Relaxed point defects in MgSi23 (Pm-3n)

Each is one defect in a periodic cell, named by the atoms that it adds and removes. Nearby atoms may have rearranged, and its site needn't be the most stable one. Unless it was free, the lattice is the bulk crystal's, which may come from another functional.

Ge in place of one Mg atom (GeMgSi46), relaxed in r2SCAN:
48
Lattice="10.193 0 0 0 10.193 0 0 0 10.193" pbc="T T T"
Ge 0.333 0.429 0.004
Si 3.153 1.179 0.002
Si 7.052 1.191 0.002
Si 5.106 2.55 0.002
Si 5.106 7.653 0.002
Si 3.135 8.992 0.002
Si 7.058 8.999 0.002
Si 10.185 3.138 1.193
Si 10.189 7.057 1.193
Si 1.857 1.847 1.868
Si 8.33 1.854 1.86
Si 1.859 8.325 1.861
Si 8.325 8.324 1.868
Si 5.1 3.905 1.959
Si 5.095 6.288 1.956
Si 10.191 5.109 2.546
Si 1.191 10.18 3.146
Si 9.001 10.185 3.139
Si 3.24 3.236 3.243
Si 6.963 3.22 3.231
Si 3.224 6.961 3.228
Si 6.966 6.961 3.227
Si 1.951 5.097 3.908
Si 8.236 5.091 3.906
Si 3.905 1.941 5.099
Si 6.289 1.946 5.098
Mg 5.026 4.991 5.099
Si 3.906 8.228 5.098
Si 6.292 8.233 5.098
Si 2.543 10.182 5.098
Si 7.658 10.187 5.098
Si 1.951 5.096 6.289
Si 8.235 5.091 6.291
Si 3.24 3.236 6.954
Si 6.963 3.22 6.966
Si 3.224 6.961 6.969
Si 6.965 6.961 6.969
Si 1.191 10.18 7.05
Si 9.001 10.185 7.058
Si 10.191 5.109 7.65
Si 5.1 3.905 8.238
Si 5.095 6.288 8.241
Si 1.857 1.846 8.329
Si 8.33 1.854 8.336
Si 1.859 8.325 8.335
Si 8.325 8.324 8.329
Si 10.185 3.138 9.004
Si 10.189 7.057 9.003

Ge in place of one Si atom (GeMg2Si45), relaxed in r2SCAN:
48
Lattice="10.193 0 0 0 10.193 0 0 0 10.193" pbc="T T T"
Mg 10.192 0 0
Si 3.14 1.193 0
Si 7.053 1.193 0
Si 5.097 2.547 0
Si 5.097 7.646 0
Si 3.14 9 0
Si 7.053 9 0
Si 10.192 3.141 1.192
Si 10.192 7.052 1.192
Si 1.865 1.87 1.86
Si 8.326 1.867 1.862
Si 1.865 8.323 1.86
Si 8.326 8.326 1.862
Si 5.098 3.905 1.956
Si 5.098 6.288 1.956
Si 0 5.097 2.549
Si 1.175 0 3.108
Si 8.99 0 3.132
Si 3.232 3.237 3.227
Si 6.964 3.234 3.229
Si 3.232 6.956 3.227
Si 6.964 6.959 3.229
Si 1.957 5.097 3.903
Si 8.236 5.097 3.904
Ge 2.548 0 5.097
Si 7.645 0 5.097
Si 3.921 1.989 5.097
Si 6.299 1.964 5.097
Mg 5.098 5.097 5.097
Si 3.921 8.204 5.097
Si 6.299 8.229 5.097
Si 1.957 5.097 6.29
Si 8.236 5.097 6.289
Si 3.232 3.237 6.966
Si 6.964 3.234 6.964
Si 3.232 6.956 6.966
Si 6.964 6.959 6.964
Si 1.175 0 7.085
Si 8.99 0 7.061
Si 0 5.097 7.644
Si 5.098 3.905 8.238
Si 5.098 6.288 8.238
Si 1.865 1.87 8.333
Si 8.326 1.867 8.331
Si 1.865 8.323 8.333
Si 8.326 8.326 8.331
Si 10.192 3.141 9.001
Si 10.192 7.052 9.001
